Relaxed structures: Ca3AlO

In Ca3AlO, a fraction x of the Al atoms was replaced by Fe. Every composition used one cell of 10 atoms with 2 of these sites, and the atoms and the lattice relaxed.

Ca3AlO (Pm-3m), relaxed in PBEsol (VASP):
{"group": "Pm-3m", "cell": {"a": 4.788}, "sites": [["Al", "1a", 0, 0, 0], ["Ca", "3c", 0, 0.5, 0.5], ["O", "1b", 0.5, 0.5, 0.5]]}

Ca3AlO (Pm-3m), relaxed in LDA+U (GPAW):
{"group": "Pm-3m", "cell": {"a": 4.726}, "sites": [["Al", "1a", 0, 0, 0], ["Ca", "3c", 0, 0.5, 0.5], ["O", "1b", 0.5, 0.5, 0.5]]}

Ca3AlO (Pm-3m), relaxed in r2SCAN-L (VASP):
{"group": "Pm-3m", "cell": {"a": 4.803}, "sites": [["Al", "1a", 0, 0, 0], ["Ca", "3c", 0, 0.5, 0.5], ["O", "1b", 0.5, 0.5, 0.5]]}

Ca6AlFeO2 (Fm-3m), spin-polarized, relaxed in PBEsol (VASP):
{"group": "Fm-3m", "cell": {"a": 9.522}, "sites": [["Al", "4b", 0, 0, 0.5], ["Ca", "24d", 0, 0.25, 0.25], ["Fe", "4a", 0, 0, 0], ["O", "8c", 0.25, 0.25, 0.25]]}

Ca6AlFeO2 (Fm-3m), spin-polarized, relaxed in LDA+U (GPAW):
{"group": "Fm-3m", "cell": {"a": 9.442}, "sites": [["Al", "4b", 0, 0, 0.5], ["Ca", "24d", 0, 0.25, 0.25], ["Fe", "4a", 0, 0, 0], ["O", "8c", 0.25, 0.25, 0.25]]}

Ca6AlFeO2 (Fm-3m), spin-polarized, relaxed in r2SCAN-L (VASP):
{"group": "Fm-3m", "cell": {"a": 9.593}, "sites": [["Al", "4b", 0, 0, 0.5], ["Ca", "24d", 0, 0.25, 0.25], ["Fe", "4a", 0, 0, 0], ["O", "8c", 0.25, 0.25, 0.25]]}

Ca6AlFeO2 (Fm-3m), spin-polarized, relaxed in LDA (SIESTA) (doubtful):
{"group": "Fm-3m", "cell": {"a": 9.367}, "sites": [["Al", "4b", 0, 0, 0.5], ["Ca", "24d", 0, 0.25, 0.25], ["Fe", "4a", 0, 0, 0], ["O", "8c", 0.25, 0.25, 0.25]]}

Ca3FeO (Pm-3m), spin-polarized, relaxed in r2SCAN (VASP):
{"group": "Pm-3m", "cell": {"a": 4.81}, "sites": [["Ca", "3c", 0, 0.5, 0.5], ["Fe", "1a", 0, 0, 0], ["O", "1b", 0.5, 0.5, 0.5]]}

Ca3FeO (Pm-3m), spin-polarized, relaxed in PBEsol (VASP):
{"group": "Pm-3m", "cell": {"a": 4.726}, "sites": [["Ca", "3c", 0, 0.5, 0.5], ["Fe", "1a", 0, 0, 0], ["O", "1b", 0.5, 0.5, 0.5]]}

Ca3FeO (Pm-3m), spin-polarized, relaxed in r2SCAN-L (VASP):
{"group": "Pm-3m", "cell": {"a": 4.778}, "sites": [["Ca", "3c", 0, 0.5, 0.5], ["Fe", "1a", 0, 0, 0], ["O", "1b", 0.5, 0.5, 0.5]]}
